Relaxed structures from a DFT study of the Σ83 (735)[11-2] symmetric tilt grain boundary in fluorite CoSi2

They can include metastable forms and reference structures, such as a clean host or a free molecule. Learned potentials proposed many of the starting structures, and made any amorphous part.

One form of the boundary (40 Co and 80 Si atoms), relaxed in r2SCAN:
120
Lattice="6.5102 0 0 -1.085 9.8851 0 0 0 23.5534" pbc="T T T"
Co 3.604 7.259 0.103
Si 2.591 9.304 0.284
Si 1.504 3.419 0.391
Co 0.428 5.451 0.537
Si -0.666 7.476 0.709
Si 4.741 1.63 1.106
Co 3.62 3.642 1.265
Si 2.54 5.685 1.413
Si 0.488 9.728 1.621
Co 0.472 1.859 1.705
Si 5.852 3.888 1.826
Si 3.587 7.96 2.264
Si 2.559 2.122 2.648
Co 3.689 0.142 2.678
Si 0.398 6.135 2.712
Co -0.661 8.186 2.882
Si 5.927 0.308 2.951
Si 3.517 4.341 3.405
Co 2.46 6.372 3.681
Si 1.438 8.408 3.745
Si 0.386 2.537 3.832
Co 5.791 4.598 3.943
Si 4.695 6.575 3.931
Si 3.398 0.726 5.023
Co 5.634 0.896 5.088
Co 2.412 2.826 5.052
Si 4.737 2.944 5.064
Si 1.272 4.874 5.135
Si -0.761 8.766 5.065
Si 4.869 6.448 6.202
Si 0.456 2.449 6.311
Si 1.567 8.391 6.272
Co 2.58 6.369 6.406
Co 5.717 4.4 6.456
Si 3.44 4.303 6.61
Si 6.113 0.206 7.162
Co -0.475 8.079 7.21
Co 3.863 0.109 7.349
Si 2.711 2.054 7.44
Si 0.557 6.024 7.398
Si 3.746 7.911 7.789
Co 0.694 1.731 8.433
Si -0.319 3.741 8.459
Si 0.712 9.62 8.46
Co 3.925 3.626 8.699
Si 2.772 5.66 8.686
Si 4.943 1.539 8.991
Si -0.392 7.393 9.401
Co 0.708 5.37 9.589
Si 1.82 3.33 9.687
Si 2.821 9.227 9.814
Co 3.885 7.207 9.952
Si 4.968 5.177 10.167
Si 0.671 1.081 10.588
Co 0.714 8.962 10.678
Si 1.774 6.936 10.847
Si 3.937 2.903 10.996
Co 4.946 0.85 11.192
Si 4.998 8.719 11.318
Si 0.717 4.655 11.738
Co 1.821 2.626 11.88
Si 2.834 0.581 12.061
Si 3.922 6.466 12.168
Co 4.997 4.434 12.314
Si 6.091 2.409 12.486
Si 0.684 8.255 12.883
Co 1.805 6.243 13.041
Si 2.885 4.2 13.19
Si 4.937 0.157 13.398
Co 4.953 8.027 13.482
Si -0.427 5.997 13.603
Si 1.838 1.925 14.041
Si 2.866 7.763 14.425
Si 5.027 3.75 14.489
Co 1.736 9.743 14.455
Co 6.087 1.699 14.659
Si -0.502 9.577 14.728
Si 1.908 5.544 15.182
Si 3.987 1.477 15.522
Co 2.966 3.513 15.457
Si 5.039 7.348 15.609
Si 0.73 3.31 15.707
Co -0.366 5.287 15.72
Si 6.187 1.119 16.842
Si 0.689 6.942 16.841
Co 3.013 7.059 16.829
Si 2.027 9.159 16.8
Si 4.153 5.011 16.912
Co -0.209 8.99 16.865
Si 3.858 1.494 18.049
Si 0.556 3.437 17.979
Si 4.969 7.436 18.088
Co 2.846 3.516 18.183
Co -0.292 5.485 18.233
Si 1.985 5.582 18.387
Si -0.688 9.679 18.939
Co 5.9 1.806 18.987
Co 1.562 9.776 19.126
Si 4.868 3.861 19.174
Si 2.714 7.831 19.217
Si 1.679 1.974 19.566
Si 4.714 0.265 20.237
Si 5.744 6.144 20.235
Co 4.731 8.154 20.209
Si 2.654 4.225 20.463
Co 1.5 6.259 20.475
Si 0.482 8.346 20.768
Si 5.817 2.492 21.177
Co 4.717 4.515 21.366
Si 3.606 6.555 21.464
Si 2.604 0.658 21.591
Co 1.541 2.678 21.729
Si 0.457 4.708 21.944
Si 4.754 8.804 22.365
Co 4.712 0.923 22.455
Si 3.651 2.949 22.623
Si 1.488 6.982 22.772
Co 0.479 9.035 22.968
Si 0.427 1.166 23.095
Si 4.708 5.23 23.515

One form of the boundary (42 Co and 84 Si atoms), relaxed in r2SCAN:
126
Lattice="6.5102 0 0 -1.085 9.8851 0 0 0 24.7081" pbc="T T T"
Si 0.417 4.767 0.128
Co -0.702 6.76 0.14
Si 4.737 8.765 0.342
Si 3.666 2.937 0.608
Co 2.604 4.974 0.77
Si 1.489 7.007 0.918
Si 0.415 1.195 1.27
Co 5.845 3.208 1.4
Si 4.762 5.228 1.483
Si 2.562 9.25 1.782
Co 2.573 1.42 1.978
Si 1.514 3.465 2.153
Si -0.669 7.482 2.331
Co 4.752 9.497 2.49
Si 4.753 1.628 2.65
Si 2.589 5.682 2.986
Co 1.465 7.692 3.129
Si 0.388 9.74 3.297
Si 5.915 3.909 3.568
Co 4.819 5.919 3.641
Si 3.67 7.934 3.753
Si 2.529 2.126 4.149
Co 1.531 4.19 4.536
Si 0.409 6.178 4.544
Si 5.834 0.309 4.646
Co 4.775 2.358 4.815
Si 3.758 4.364 4.871
Si 1.376 8.389 5.289
Co 1.397 0.539 5.563
Si 0.381 2.58 5.645
Si 3.618 0.745 5.841
Si 4.744 6.598 5.753
Co 3.635 8.657 5.867
Si 1.253 4.764 6.919
Si 4.684 2.943 6.974
Co 3.484 4.954 7.009
Co 0.266 6.867 6.962
Si 2.579 6.995 6.975
Si -0.862 8.921 7.035
Si 3.801 0.598 8.106
Si 0.522 2.553 8.172
Si 4.819 6.501 8.222
Co 1.518 0.524 8.334
Co 3.568 8.442 8.37
Si 1.294 8.342 8.539
Co 4.977 2.233 9.09
Si 3.968 4.246 9.07
Si 5.999 0.18 9.297
Co 1.73 4.149 9.276
Si 0.572 6.095 9.356
Si 2.704 2.06 9.725
Si -0.348 3.783 10.319
Co 5.055 5.774 10.33
Si 4.024 7.776 10.37
Co 1.763 7.668 10.648
Si 0.62 9.708 10.616
Si 2.797 5.587 10.913
Si 5.023 1.54 11.278
Co 5.045 9.409 11.483
Si -0.35 7.381 11.579
Si 1.761 3.392 11.741
Co 2.823 1.363 11.91
Si 2.814 9.205 12.138
Co 6.127 3.126 12.494
Si 5.008 5.118 12.482
Si 0.688 1.12 12.697
Si 1.76 6.948 12.962
Co 2.821 4.911 13.124
Si 3.937 2.878 13.272
Si 5.01 8.69 13.624
Si 0.664 4.658 13.837
Co -0.419 6.677 13.754
Si 2.863 0.635 14.136
Co 2.852 8.465 14.332
Si 3.911 6.421 14.507
Si 6.094 2.403 14.685
Co 0.673 0.388 14.844
Si 0.672 8.257 15.004
Si 2.836 4.203 15.34
Co 3.96 2.193 15.483
Si 5.037 0.145 15.651
Si -0.49 5.976 15.922
Co 0.606 3.966 15.995
Si 1.755 1.951 16.107
Si 2.896 7.759 16.503
Si 5.016 3.707 16.898
Co 3.894 5.695 16.89
Si -0.409 9.576 17
Si 1.667 5.521 17.225
Co 0.65 7.527 17.169
Si 4.049 1.496 17.643
Co 4.028 9.347 17.918
Si 5.044 7.305 18
Si 0.682 3.287 18.107
Co 1.79 1.228 18.221
Si 1.807 9.141 18.196
Si 2.846 2.89 19.329
Co 5.159 3.018 19.316
Si 4.173 5.121 19.273
Si 0.741 6.942 19.328
Si 6.288 0.964 19.389
Co 1.942 4.931 19.363
Si 4.903 7.332 20.526
Si 1.624 9.287 20.461
Si 0.606 3.384 20.576
Co 1.857 1.443 20.724
Co 3.907 9.361 20.688
Si 4.131 1.543 20.893
Si 1.457 5.64 21.425
Co 0.449 7.652 21.444
Co 3.696 5.736 21.63
Si 4.853 3.79 21.711
Si -0.573 9.705 21.651
Si 2.722 7.825 22.079
Si 1.401 2.109 22.724
Co 0.37 4.111 22.684
Si 5.773 6.102 22.673
Si 4.805 0.177 22.97
Co 3.662 2.217 23.002
Si 2.628 4.298 23.267
Si 0.403 8.345 23.633
Co 0.38 0.476 23.838
Si 5.775 2.504 23.933
Si 3.664 6.493 24.096
Co 2.602 8.522 24.264
Si 2.611 0.68 24.493

One form of the boundary (42 Co and 84 Si atoms), relaxed in r2SCAN:
126
Lattice="6.5102 0 0 -1.085 9.8851 0 0 0 24.7528" pbc="T T T"
Si 5.428 0.229 0.087
Co 5.464 8.115 0.057
Si 3.227 4.279 0.4
Co 2.159 6.334 0.628
Si 1.112 8.372 0.803
Si 0 2.492 0.942
Co 5.435 4.514 1.09
Si 4.35 6.53 1.281
Si 3.247 0.696 1.623
Co 2.126 2.712 1.762
Si 1.057 4.767 1.922
Co 5.492 0.907 2.248
Si 5.526 8.798 2.222
Si 4.358 2.917 2.293
Si 2.113 7.035 2.803
Si 1.059 1.198 3.18
Co 1.122 9.114 3.233
Si 5.425 5.199 3.266
Co 4.375 7.248 3.456
Si 3.351 9.247 3.495
Si 1.971 3.413 3.926
Co 0.977 5.462 4.205
Si -0.048 7.494 4.328
Si 5.367 1.61 4.361
Co 4.241 3.626 4.362
Si 3.219 5.616 4.454
Co 4.051 0.01 5.596
Co 0.863 1.921 5.596
Si 3.173 2.068 5.596
Si -0.248 3.985 5.596
Si 4.176 7.884 5.596
Si 0.737 9.697 5.596
Si 3.219 5.616 6.738
Si 5.367 1.61 6.831
Co 4.241 3.626 6.83
Si -0.048 7.494 6.864
Co 0.977 5.462 6.987
Si 1.971 3.413 7.266
Co 4.375 7.248 7.736
Si 3.351 9.247 7.697
Si 5.425 5.199 7.926
Si 1.059 1.198 8.012
Co 1.122 9.114 7.959
Si 2.113 7.035 8.389
Co 5.492 0.907 8.944
Si 4.358 2.917 8.899
Si 5.526 8.798 8.97
Si 1.057 4.767 9.27
Co 2.126 2.712 9.43
Si 3.247 0.696 9.569
Si 4.35 6.53 9.911
Co 5.435 4.514 10.102
Si 0 2.492 10.25
Si 1.112 8.372 10.389
Co 2.159 6.334 10.564
Si 3.227 4.279 10.792
Si 5.428 0.229 11.105
Co 5.464 8.115 11.135
Si 0.015 6.098 11.318
Si 2.15 2.031 11.655
Co 3.255 0 11.784
Si 3.275 7.854 11.914
Si 5.41 3.787 12.251
Co -0.039 1.77 12.433
Si -0.002 9.657 12.463
Si 2.198 5.606 12.777
Co 3.266 3.552 13.005
Si 4.314 1.514 13.179
Si 5.425 7.393 13.319
Co -0.01 5.372 13.467
Si 1.075 3.356 13.658
Si 2.178 9.19 13.999
Co 3.3 7.173 14.139
Si 4.368 5.118 14.298
Si -0.101 1.087 14.598
Co -0.067 8.978 14.624
Si 1.067 6.968 14.67
Si 3.313 2.85 15.179
Co 4.304 0.771 15.609
Si 0 4.686 15.643
Si 4.366 8.687 15.557
Co 1.05 2.637 15.832
Si 2.075 0.638 15.871
Si 3.454 6.472 16.302
Co 4.448 4.423 16.581
Si 5.473 2.391 16.704
Co 1.184 6.259 16.738
Si 0.058 8.275 16.737
Si 2.206 4.269 16.831
Si 4.688 0.188 17.972
Si 1.249 2.001 17.972
Si 5.673 5.9 17.972
Si 2.252 7.817 17.972
Co 4.562 7.964 17.972
Co 1.374 9.875 17.972
Si 2.206 4.269 19.114
Si 5.473 2.391 19.241
Co 1.184 6.259 19.207
Si 0.058 8.275 19.208
Co 4.448 4.423 19.364
Si 3.454 6.472 19.643
Si 2.075 0.638 20.073
Co 1.05 2.637 20.113
Co 4.304 0.771 20.336
Si 0 4.686 20.302
Si 4.366 8.687 20.388
Si 3.313 2.85 20.765
Si -0.101 1.087 21.346
Si 1.067 6.968 21.275
Co -0.067 8.978 21.321
Si 4.368 5.118 21.647
Co 3.3 7.173 21.806
Si 2.178 9.19 21.946
Si 1.075 3.356 22.287
Co -0.01 5.372 22.478
Si 5.425 7.393 22.626
Si 4.314 1.514 22.766
Co 3.266 3.552 22.94
Si 2.198 5.606 23.168
Co -0.039 1.77 23.512
Si -0.002 9.657 23.482
Si 5.41 3.787 23.694
Si 3.275 7.854 24.031
Co 3.255 0 24.161
Si 2.15 2.031 24.29
Si 0.015 6.098 24.627

One form of the boundary (82 Co and 164 Si atoms), relaxed in r2SCAN:
246
Lattice="7.5952 -9.8851 0 5.4252 9.8851 0 0 0 24.2539" pbc="T T T"
Si 6.304 -4.753 0.22
Si 5.258 5.171 0.232
Co 5.22 -2.723 0.43
Si 4.164 -0.683 0.505
Si 10.642 -0.68 0.519
Co 4.131 7.171 0.452
Si 1.974 3.331 0.7
Si 8.491 3.343 0.719
Co 8.523 -4.504 0.866
Co 7.461 5.412 0.937
Si 7.42 -2.489 1.072
Si 6.34 7.422 1.146
Si 5.224 1.559 1.342
Si 11.718 1.57 1.353
Co 4.114 3.6 1.48
Co 5.176 -6.275 1.598
Si 10.635 -4.247 1.734
Si 4.146 -4.226 1.775
Si 8.484 -0.277 1.904
Co 8.5 -8.129 2.026
Si 1.992 -0.248 1.965
Co 7.436 1.755 2.011
Si 7.436 -6.1 2.083
Si 6.327 3.777 2.076
Si 5.195 -2.018 2.613
Si 11.729 -1.999 2.618
Co 4.132 0.037 2.7
Co 10.632 0.04 2.723
Si 3.052 2.054 2.788
Si 9.542 2.049 2.865
Si 8.525 -3.857 3.079
Si 7.49 6.125 3.135
Co 7.414 -1.809 3.321
Si 6.34 0.247 3.345
Si 7.407 -9.621 3.394
Co 6.366 8.132 3.409
Si 4.035 4.325 3.63
Si 5.023 -5.582 3.753
Si 9.545 -1.523 3.986
Co 10.59 -3.502 4.095
Si 7.394 2.511 4.131
Co 6.281 4.492 4.137
Si 8.511 -7.397 4.171
Co 7.32 -5.47 4.175
Co 4.126 -3.478 4.223
Si 3.129 -1.464 4.154
Si 6.389 -3.497 4.361
Si 5.268 6.432 4.394
Si 4.229 0.752 4.844
Si 10.661 0.801 4.83
Co 3.056 2.77 5.03
Si 9.334 -5.166 5.248
Si 8.181 4.822 5.346
Co 9.325 2.839 5.413
Si 5.211 2.988 5.407
Si 6.18 -6.876 5.481
Si 7.149 -1.151 5.469
Si 6.019 8.842 5.502
Co 7.36 -8.86 5.619
Co 6.397 0.966 5.587
Co 4.493 -1.147 6.244
Si 8.795 0.675 6.229
Si 2.097 1.132 6.239
Si 5.593 -3.343 6.55
Co 5.991 4.747 6.615
Si 4.429 6.55 6.561
Co 7.112 -5.202 6.689
Si 7.103 2.737 6.884
Co 9.834 -3.715 7.033
Co 3.408 -3.58 7.035
Si 8.861 -1.651 7.122
Si 2.354 -1.526 7.072
Si 3.625 4.207 7.111
Si 7.887 -7.281 7.15
Si 4.704 -5.603 7.232
Co 6.593 -1.709 7.745
Si 5.621 0.4 7.7
Si 12.078 0.365 7.726
Co 5.555 8.174 7.705
Si 7.77 -3.666 8.098
Si 6.741 6.23 8.059
Co 3.341 0.109 8.232
Co 9.84 0.031 8.281
Si 8.942 2.088 8.323
Si 10.989 -1.982 8.431
Si 4.457 -1.953 8.516
Si 2.274 2.077 8.455
Si 5.661 3.96 8.786
Si 6.727 -5.936 8.901
Co 6.755 1.943 9.003
Si 1.2 -0.178 9.146
Si 7.709 -0.175 9.132
Co 7.71 -8.012 9.221
Si 3.457 -4.202 9.318
Si 9.947 -4.202 9.336
Co 3.443 3.679 9.382
Co 9.966 3.676 9.46
Si 4.549 1.653 9.633
Si 10.964 1.582 9.706
Si 6.674 -2.387 9.994
Si 5.617 7.491 9.97
Co 7.8 -4.395 10.205
Co 6.732 5.481 10.174
Si 8.881 -6.42 10.39
Si 7.809 3.465 10.368
Si 3.429 -0.588 10.501
Si 9.934 -0.614 10.541
Co 11.04 -2.636 10.612
Co 4.501 -2.64 10.653
Si 4.52 5.203 10.796
Si 5.596 -4.673 10.872
Si 6.713 1.201 11.186
Si 7.807 -8.75 11.328
Co 1.296 -0.881 11.307
Co 7.77 -0.848 11.294
Si 8.897 -2.847 11.443
Si 2.375 -2.894 11.503
Si 3.432 2.985 11.665
Si 9.941 2.964 11.699
Co 4.513 0.968 11.82
Co 11.016 0.936 11.895
Si 5.58 -1.068 11.969
Si 12.108 -1.097 11.972
Si 6.717 4.753 12.347
Si 7.762 -5.171 12.359
Co 8.889 -7.171 12.579
Si 2.379 0.68 12.646
Si 8.857 0.683 12.632
Co 7.8 2.723 12.557
Si 4.53 -3.343 12.846
Si 11.047 -3.331 12.827
Co 4.498 4.504 12.993
Co 5.559 -5.412 13.064
Si 5.6 2.489 13.199
Si 6.681 -7.422 13.273
Si 1.302 -1.57 13.48
Si 7.796 -1.559 13.469
Co 8.906 -3.6 13.607
Co 7.844 6.275 13.725
Si 2.385 4.247 13.86
Si 8.874 4.226 13.902
Si 4.536 0.277 14.031
Co 5.584 -1.755 14.138
Si 11.029 0.248 14.092
Si 6.694 -3.777 14.203
Si 5.584 6.1 14.21
Co 4.52 8.129 14.153
Si 1.291 1.999 14.745
Si 7.826 2.018 14.74
Co 8.888 -0.037 14.827
Si 9.969 -2.054 14.915
Co 2.389 -0.04 14.85
Si 3.478 -2.049 14.992
Si 4.495 3.857 15.206
Si 5.53 -6.125 15.262
Co 5.606 1.809 15.448
Co 6.654 -8.132 15.536
Si 6.68 -0.247 15.472
Si 5.613 9.621 15.521
Si 8.986 -4.325 15.757
Si 7.997 5.582 15.88
Si 3.476 1.523 16.113
Co 2.43 3.502 16.222
Co 6.74 -4.492 16.264
Si 5.627 -2.511 16.258
Si 9.892 1.464 16.281
Co 8.894 3.478 16.35
Co 5.701 5.47 16.301
Si 4.509 7.397 16.297
Si 7.752 -6.432 16.521
Si 6.631 3.497 16.488
Si 2.36 -0.801 16.957
Si 8.791 -0.752 16.971
Co 9.964 -2.77 17.157
Si 3.686 5.166 17.375
Si 4.839 -4.822 17.473
Si 7.81 -2.988 17.534
Co 3.695 -2.839 17.54
Si 7.001 -8.842 17.629
Si 5.872 1.151 17.596
Si 6.84 6.876 17.607
Co 6.623 -0.966 17.714
Co 5.66 8.86 17.746
Si 10.924 -1.132 18.366
Si 4.225 -0.675 18.356
Co 8.528 1.147 18.371
Si 8.591 -6.55 18.688
Co 7.029 -4.747 18.742
Si 7.427 3.343 18.677
Co 5.908 5.202 18.816
Si 5.918 -2.737 19.011
Si 9.395 -4.207 19.238
Si 10.666 1.526 19.199
Si 4.16 1.651 19.248
Co 9.612 3.58 19.161
Co 3.186 3.715 19.16
Si 5.133 7.281 19.277
Si 8.316 5.603 19.359
Co 7.465 -8.174 19.831
Si 7.399 -0.4 19.827
Si 0.942 -0.365 19.853
Co 6.427 1.709 19.872
Si 6.279 -6.23 20.186
Si 5.25 3.666 20.225
Si 4.079 -2.088 20.45
Co 9.679 -0.109 20.359
Co 3.18 -0.031 20.408
Si 10.746 -2.077 20.582
Si 2.031 1.982 20.558
Si 8.563 1.953 20.643
Si 7.359 -3.96 20.913
Si 6.294 5.936 21.028
Co 6.265 -1.943 21.13
Si 5.311 0.175 21.259
Si 11.82 0.178 21.273
Co 5.31 8.012 21.348
Si 9.563 4.202 21.445
Co 9.577 -3.679 21.509
Si 3.073 4.202 21.463
Co 3.054 -3.676 21.586
Si 8.471 -1.653 21.76
Si 2.056 -1.582 21.833
Si 7.403 -7.491 22.097
Si 6.346 2.387 22.121
Co 6.289 -5.481 22.3
Co 5.221 4.395 22.332
Si 5.211 -3.465 22.495
Si 4.14 6.42 22.517
Si 9.592 0.588 22.628
Si 3.086 0.614 22.668
Co 1.981 2.636 22.739
Co 8.519 2.64 22.78
Si 8.5 -5.203 22.923
Si 7.424 4.673 22.999
Si 6.308 -1.201 23.313
Co 5.25 0.848 23.421
Co 11.725 0.881 23.433
Si 5.214 8.75 23.455
Si 4.124 2.847 23.57
Si 10.645 2.894 23.63
Si 3.079 -2.964 23.826
Si 9.589 -2.985 23.792
Co 8.507 -0.968 23.947
Co 2.004 -0.936 24.022
Si 0.912 1.097 24.099
Si 7.44 1.068 24.096

One form of the boundary (42 Co and 84 Si atoms), relaxed in r2SCAN:
126
Lattice="6.5102 0 0 -1.085 9.8851 0 0 0 24.7147" pbc="T T T"
Si -0.022 4.029 0.005
Co 5.415 6.081 0.226
Si 4.325 8.099 0.401
Si 3.233 2.237 0.569
Co 2.156 4.254 0.78
Si 1.077 6.298 0.948
Si -0.039 0.429 1.182
Co 5.402 2.468 1.357
Si 4.326 4.528 1.473
Si 2.148 8.515 1.815
Co 2.159 0.66 1.878
Si 1.058 2.729 2.065
Si 5.408 6.802 2.422
Si 4.295 0.927 2.651
Co 4.272 8.842 2.685
Si 2.229 5.012 2.904
Co 1.095 7 3.212
Si -0.046 9.035 3.192
Si 5.174 3.159 3.433
Co 4.35 5.213 3.717
Si 2.209 1.414 3.918
Si 3.292 7.219 3.942
Si 0.192 4.967 4.152
Si 4.093 9.737 4.895
Si -0.045 2.234 5.149
Co 4.101 1.961 5.151
Si 1.044 8.096 5.162
Co 0.901 0.207 5.267
Si 3.173 4.102 5.34
Co 1.005 3.963 6.187
Si 0.018 5.993 6.232
Si 2.106 1.973 6.35
Co 2.179 9.735 6.406
Co 4.328 5.695 6.54
Si 3.284 7.679 6.498
Si 5.317 3.66 6.854
Co 1.153 7.555 7.346
Si 0.007 9.488 7.386
Si 2.192 5.467 7.457
Si 4.386 1.495 7.68
Co 4.342 9.338 7.665
Si 5.387 7.276 8.003
Si 1.104 3.242 8.377
Co 2.254 1.202 8.465
Si 2.251 9.057 8.675
Si 4.342 5.036 8.852
Co 5.424 3.005 9.017
Si 0.015 0.986 9.177
Si 1.116 6.791 9.511
Co 2.198 4.779 9.64
Si 3.276 2.763 9.811
Si 4.379 8.622 10
Co 5.434 6.584 10.163
Si 0.008 4.541 10.378
Si 2.204 0.511 10.678
Co 2.219 8.368 10.775
Si 3.284 6.33 10.947
Si 5.432 2.299 11.229
Co 0.028 0.272 11.349
Si 0.031 8.115 11.512
Si 2.182 4.073 11.825
Co 3.262 2.049 11.998
Si 4.369 0.041 12.072
Si 5.447 5.857 12.363
Co 0.011 3.804 12.583
Si 1.1 1.786 12.758
Si 2.192 7.648 12.927
Co 3.269 5.631 13.138
Si 4.348 3.587 13.305
Si 5.464 9.456 13.54
Co 0.024 7.417 13.714
Si 1.099 5.357 13.83
Si 3.277 1.37 14.172
Co 3.267 9.225 14.235
Si 4.368 7.156 14.422
Si 0.017 3.083 14.78
Co 1.153 1.043 15.042
Si 1.13 8.958 15.008
Si 3.196 4.874 15.261
Si 5.471 0.851 15.55
Co 4.331 2.885 15.569
Si 0.251 6.726 15.791
Co 1.075 4.672 16.074
Si 2.133 2.666 16.3
Si 3.216 8.471 16.275
Si 5.234 4.918 16.51
Si 1.332 0.149 17.253
Si 4.381 1.789 17.52
Si 5.471 7.651 17.506
Co 1.325 7.924 17.509
Co 4.525 9.678 17.624
Si 2.252 5.783 17.697
Co 4.42 5.922 18.544
Si 5.407 3.893 18.589
Si 3.319 7.912 18.707
Co 3.246 0.15 18.763
Si 2.141 2.206 18.855
Co 1.097 4.19 18.898
Si 0.108 6.225 19.211
Si 5.418 0.397 19.744
Co 4.272 2.33 19.703
Si 3.233 4.418 19.814
Co 1.083 0.547 20.022
Si 1.039 8.39 20.038
Si 0.038 2.61 20.36
Si 4.321 6.643 20.734
Co 3.171 8.683 20.823
Si 3.174 0.828 21.032
Si 1.083 4.85 21.21
Co 0.001 6.88 21.374
Si 5.41 8.899 21.534
Si 4.309 3.094 21.869
Co 3.227 5.107 21.997
Si 2.149 7.122 22.169
Si 1.046 1.263 22.357
Co -0.008 3.302 22.521
Si 5.417 5.344 22.736
Si 3.221 9.374 23.035
Co 3.206 1.517 23.132
Si 2.141 3.555 23.304
Si -0.007 7.587 23.586
Co 5.398 9.613 23.707
Si 5.394 1.77 23.87
Si 3.243 5.812 24.182
Co 2.163 7.836 24.355
Si 1.056 9.844 24.429

The cleaved cell (40 Co and 80 Si atoms), relaxed in r2SCAN:
120
Lattice="6.5102 0 0 -1.085 9.8851 0 0 0 36.5534" pbc="T T F"
Si 4.976 6.464 6.623
Co -0.456 4.511 6.698
Si 1.709 8.312 7.144
Co 2.774 6.254 7.162
Si 3.911 4.31 7.332
Si 6.067 0.229 7.691
Co -0.464 8.102 7.731
Si 0.632 6.062 7.902
Si 2.804 2.024 8.186
Co 3.888 0.03 8.274
Si 3.848 7.866 8.397
Co 0.638 1.838 8.846
Si 6.076 3.826 8.802
Si 0.63 9.678 9.035
Si 2.797 5.603 9.332
Co 3.889 3.589 9.488
Si 4.97 1.568 9.613
Si -0.426 7.418 9.91
Co 0.651 5.394 10.106
Si 1.727 3.35 10.232
Si 2.801 9.21 10.456
Co 3.893 7.186 10.579
Si 4.976 5.167 10.739
Si 0.625 1.129 11.05
Co 0.651 8.987 11.246
Si 1.737 6.962 11.372
Si 3.882 2.888 11.658
Co 4.941 0.859 11.813
Si 4.97 8.741 11.886
Si 0.675 4.678 12.275
Co 1.744 2.63 12.439
Si 2.796 0.602 12.612
Si 3.894 6.47 12.772
Co 4.975 4.453 12.907
Si 6.056 2.426 13.068
Si 0.648 8.28 13.446
Co 1.768 6.264 13.586
Si 2.839 4.206 13.737
Si 4.891 0.172 13.995
Co 4.918 8.052 14.059
Si -0.453 6.026 14.167
Si 1.787 1.94 14.603
Si 2.825 7.782 14.982
Co 1.696 9.76 15.02
Si 4.987 3.773 15.075
Co 6.038 1.722 15.244
Si -0.538 9.605 15.302
Si 1.871 5.567 15.739
Co 2.918 3.534 16.005
Si 3.937 1.498 16.097
Si 5.005 7.366 16.178
Si 0.69 3.335 16.273
Co -0.394 5.317 16.279
Si 6.156 1.14 17.412
Si 0.657 6.961 17.411
Co 2.979 7.084 17.39
Co -0.241 9.007 17.433
Si 1.994 9.185 17.37
Si 4.11 5.026 17.457
Si 0.532 3.45 18.545
Si 3.823 1.51 18.622
Si 4.939 7.446 18.651
Co 2.818 3.535 18.764
Co -0.33 5.493 18.791
Si 1.951 5.597 18.955
Si -0.723 9.693 19.505
Co 5.874 1.821 19.552
Si 4.844 3.876 19.739
Co 1.523 9.797 19.707
Si 2.671 7.845 19.784
Si 1.642 1.995 20.153
Si 4.685 0.273 20.781
Si 5.719 6.153 20.796
Co 4.694 8.162 20.764
Si 2.625 4.235 21.046
Co 1.471 6.267 21.054
Si 0.452 8.348 21.311
Si 5.8 2.512 21.74
Co 4.699 4.528 21.936
Si 3.577 6.555 22.003
Si 2.563 0.666 22.16
Co 1.507 2.697 22.329
Si 0.43 4.728 22.549
Si 4.705 8.812 22.92
Co 4.688 0.933 22.973
Si 3.629 2.953 23.183
Si 1.462 6.984 23.367
Co 0.406 9.028 23.494
Si 0.388 1.176 23.69
Si 4.719 5.227 24.093
Co 3.602 7.233 24.176
Si 2.546 9.267 24.292
Si 1.477 3.419 24.567
Co 0.407 5.454 24.72
Si -0.696 7.481 24.844
Si 4.716 1.641 25.177
Co 3.631 3.662 25.367
Si 2.55 5.689 25.53
Si 0.392 9.732 25.715
Co 0.388 1.875 25.878
Si 5.819 3.909 26.06
Si 3.65 7.934 26.36
Co 3.627 0.071 26.463
Si 2.552 2.093 26.657
Si 0.394 6.153 26.92
Co -0.664 8.183 27.02
Si 5.803 0.318 27.161
Si 3.623 4.365 27.552
Co 2.553 6.419 27.719
Si 1.483 8.417 27.841
Si 0.345 2.568 28.065
Co 5.816 4.621 28.239
Si 4.734 6.613 28.353
Si 3.604 0.735 28.658
Co 2.547 2.769 28.852
Si 1.471 4.779 28.866
Si -0.828 8.908 29.127
Co 5.759 0.973 29.335
Si 4.748 3.017 29.404
Si 1.366 1.26 29.93
